Relaxed structures from a DFT study of H2 adsorbed on Mo(110) precovered with 2.3 PhEt per nm²

They can include metastable forms and reference structures, such as a clean host or a free molecule. Learned potentials proposed many of the starting structures, and made any amorphous part.

A slab (C32H42Mo100), relaxed in rev-vdW-DF2 with the first 50 atoms held:
174
Lattice="13.6343 0 0 -4.5448 12.8545 0 0 0 27.5" pbc="T T F"
Mo 0 0 6
Mo 2.727 0 6
Mo 5.454 0 6
Mo 8.181 0 6
Mo 10.907 0 6
Mo -0.909 2.571 6
Mo 1.818 2.571 6
Mo 4.545 2.571 6
Mo 7.272 2.571 6
Mo 9.998 2.571 6
Mo -1.818 5.142 6
Mo 0.909 5.142 6
Mo 3.636 5.142 6
Mo 6.363 5.142 6
Mo 9.089 5.142 6
Mo -2.727 7.713 6
Mo 0 7.713 6
Mo 2.727 7.713 6
Mo 5.454 7.713 6
Mo 8.181 7.713 6
Mo -3.636 10.284 6
Mo -0.909 10.284 6
Mo 1.818 10.284 6
Mo 4.545 10.284 6
Mo 7.272 10.284 6
Mo 0.909 1.286 8.226
Mo 3.636 1.286 8.226
Mo 6.363 1.286 8.226
Mo 9.089 1.286 8.226
Mo 11.816 1.286 8.226
Mo 0 3.856 8.226
Mo 2.727 3.856 8.226
Mo 5.454 3.856 8.226
Mo 8.181 3.856 8.226
Mo 10.907 3.856 8.226
Mo -0.909 6.427 8.226
Mo 1.818 6.427 8.226
Mo 4.545 6.427 8.226
Mo 7.272 6.427 8.226
Mo 9.999 6.427 8.226
Mo -1.818 8.998 8.226
Mo 0.909 8.998 8.226
Mo 3.636 8.998 8.226
Mo 6.363 8.998 8.226
Mo 9.089 8.998 8.226
Mo -2.727 11.569 8.226
Mo 0 11.569 8.226
Mo 2.727 11.569 8.226
Mo 5.454 11.569 8.226
Mo 8.181 11.569 8.226
Mo 2.724 0.002 10.434
Mo 8.192 -0.001 10.432
Mo 4.55 2.58 10.432
Mo 9.998 2.583 10.448
Mo 6.367 5.143 10.431
Mo 11.817 5.122 10.425
Mo 0.014 7.714 10.436
Mo 8.184 7.719 10.436
Mo 1.828 10.276 10.43
Mo 9.985 10.279 10.434
Mo 10.898 0.027 10.457
Mo -0.881 2.548 10.49
Mo 1.84 2.568 10.459
Mo 7.27 2.573 10.477
Mo 0.886 5.146 10.453
Mo 3.626 5.141 10.483
Mo 9.081 5.156 10.465
Mo -2.715 7.705 10.466
Mo 2.732 7.722 10.461
Mo 5.473 7.708 10.457
Mo -0.903 10.282 10.471
Mo 4.519 10.286 10.452
Mo 7.246 10.304 10.482
Mo -4.532 12.836 10.461
Mo 0.912 12.853 10.467
Mo 6.344 1.27 12.554
Mo 11.807 1.284 12.584
Mo 2.693 3.838 12.553
Mo 0.003 3.867 12.592
Mo 10.905 3.872 12.565
Mo 4.547 6.426 12.637
Mo 10.023 6.422 12.552
Mo -1.885 8.995 12.579
Mo 3.67 8.998 12.571
Mo 6.392 9.025 12.554
Mo 9.109 8.989 12.576
Mo 0.01 11.529 12.559
Mo 8.204 11.581 12.573
Mo 3.627 1.267 12.672
Mo 9.1 1.268 12.704
Mo 5.469 3.844 12.708
Mo 8.203 3.872 12.651
Mo -0.909 6.427 12.683
Mo 1.848 6.43 12.75
Mo 7.282 6.454 12.723
Mo 0.896 8.97 12.682
Mo -2.714 11.568 12.702
Mo 2.731 11.583 12.678
Mo 0.903 1.305 12.775
Mo 5.468 11.54 12.756
C 7.505 0.434 14.646
C -0.818 8.053 14.61
C -1.157 12.302 14.625
C 4.954 5.29 14.746
C 5.785 6.491 14.748
C 9.967 0.171 14.827
C 2.406 1.714 14.831
C 6.984 3.886 14.772
C 7.813 5.088 14.763
C 0.254 5.846 14.765
C 3.954 11.028 14.764
C -3.609 12.567 14.811
C 3.578 0.879 14.853
C 8.818 1.035 14.879
H 6.633 1.058 14.921
C 1.044 1.175 14.94
C 5.553 3.992 14.913
C 7.22 6.403 14.934
C 1.572 6.464 14.917
C -0.961 6.617 14.863
C 1.639 7.915 14.904
H -1.724 8.647 14.87
C 0.462 8.729 14.865
C 5.316 11.569 14.916
C -2.46 11.701 14.882
H -0.285 11.669 14.882
C 2.777 11.856 14.862
H 0.186 4.798 15.09
H 8.836 4.984 15.14
H 3.929 5.387 15.101
H 5.325 7.416 15.111
H 3.855 9.986 15.101
H 10.913 0.593 15.188
H 2.522 2.749 15.188
H 7.43 2.982 15.178
H 9.071 12.144 15.155
H 10.577 6.51 15.261
H 2.562 8.357 15.29
H 4.472 1.22 15.379
H 8.922 1.979 15.417
H 0.463 9.685 15.393
H -2.54 10.735 15.383
H 1.897 11.489 15.393
H 5.006 3.219 15.454
H 11.445 4.986 15.498
H 2.309 5.926 15.516
H 7.548 8.428 15.537
H 12.678 1.589 15.621
H 8.982 7.428 15.603
H 6.144 9.752 15.643
H 7.294 11.085 15.625
H 0.146 2.952 15.736
C -2.12 6.079 15.662
C 7.901 7.423 15.816
C 0.081 1.862 15.888
C 6.243 10.831 15.854
C -2.008 6.392 17.16
C 7.657 7.171 17.31
H -1.987 7.479 17.333
C 5.942 11.101 17.334
C 0.353 1.524 17.359
H 0.248 0.443 17.54
H 6.584 7.224 17.549
H 1.375 1.813 17.647
H -1.081 5.968 17.576
H 8.017 6.173 17.606
H 4.904 10.827 17.579
H 6.073 12.167 17.576
H 10.776 5.974 17.72
H 8.181 7.918 17.925
H -0.351 2.049 18.022
H 6.612 10.52 17.985
H 8.797 11.479 19.7
H 8.359 11.631 20.29
